Relaxed structures: In0.875Ga0.125P/InP on In0.875Ga0.125P(001)

Each layer is strained to the substrate's lattice, and an alloy is one quasirandom cell.

A superlattice of the two layers (Ga3In45P48), relaxed in r2SCAN:
96
Lattice="8.2434 0 0 0 8.2434 0 0 0 35.3276" pbc="T T T"
In 0.005 0.005 0.685
In 4.116 0.005 0.687
In 0.005 4.116 0.688
Ga 4.118 4.117 0.698
P 6.183 0.005 2.148
P 2.16 4.108 2.082
P 6.083 4.116 2.063
P 2.059 0.014 2.169
In 2.079 2.081 3.645
In 6.164 2.08 3.599
In 2.078 6.162 3.591
In 6.164 6.162 3.581
P 4.145 2.06 5.131
P 8.22 2.069 5.101
P 4.126 6.182 5.08
P 8.238 6.171 5.052
In 4.147 4.145 6.58
In 8.218 4.143 6.571
In 4.145 8.219 6.584
In 8.217 8.218 6.578
P 2.068 -0.001 8.033
P 2.06 4.122 8.004
P 6.184 4.225 8.101
P 6.169 8.138 8.129
In 2.084 2.078 9.493
In 6.165 2.076 9.491
In 2.08 6.165 9.492
Ga 6.169 6.163 9.496
P 8.143 6.182 10.833
P 0.002 2.058 10.925
P 4.224 6.087 10.915
P 4.127 2.16 11.008
Ga 4.149 4.144 12.339
In 8.224 4.145 12.35
In 4.146 8.222 12.348
In 8.221 8.217 12.354
P 2.169 4.15 13.698
P 6.079 4.128 13.747
P 2.064 8.223 13.798
P 6.181 8.24 13.849
In 2.086 2.09 15.219
In 6.16 2.089 15.274
In 2.086 6.159 15.266
In 6.159 6.157 15.284
P 0.015 2.087 16.711
P 0.006 6.16 16.732
P 4.108 2.067 16.762
P 4.117 6.178 16.784
In 0.006 0.007 18.193
In 4.117 0.007 18.247
In 0.006 4.118 18.239
In 4.117 4.117 18.259
P 2.047 0.003 19.716
P 6.197 0.005 19.705
P 2.056 4.12 19.737
P 6.188 4.118 19.726
In 2.056 2.056 21.214
In 6.187 2.057 21.208
In 2.056 6.188 21.21
In 6.187 6.188 21.201
P 4.123 2.059 22.693
P 8.242 2.06 22.701
P 4.124 6.185 22.689
P 8.241 6.184 22.697
In 4.123 -0.001 24.181
In 8.242 -0.001 24.183
In 4.122 4.123 24.181
In 8.242 4.123 24.184
P 2.06 0 25.665
P 6.183 0 25.667
P 2.059 4.122 25.671
P 6.184 4.122 25.673
In 2.056 2.057 27.156
In 6.186 2.057 27.157
In 2.056 6.186 27.156
In 6.186 6.186 27.156
P 4.121 2.056 28.634
P 4.121 6.187 28.633
P -0.001 2.047 28.653
P -0.001 6.196 28.652
In 4.122 -0.001 30.125
In 4.122 4.122 30.107
In 8.242 4.122 30.118
In 8.242 8.242 30.17
P 2.065 4.123 31.59
P 6.177 4.123 31.594
P 2.084 8.242 31.64
P 6.158 8.241 31.644
In 2.087 2.085 33.099
In 6.155 2.084 33.102
In 2.087 6.158 33.103
In 6.155 6.159 33.11
P 0.001 2.062 34.536
P 0.003 6.181 34.547
P 4.119 2.168 34.637
P 4.117 6.077 34.647
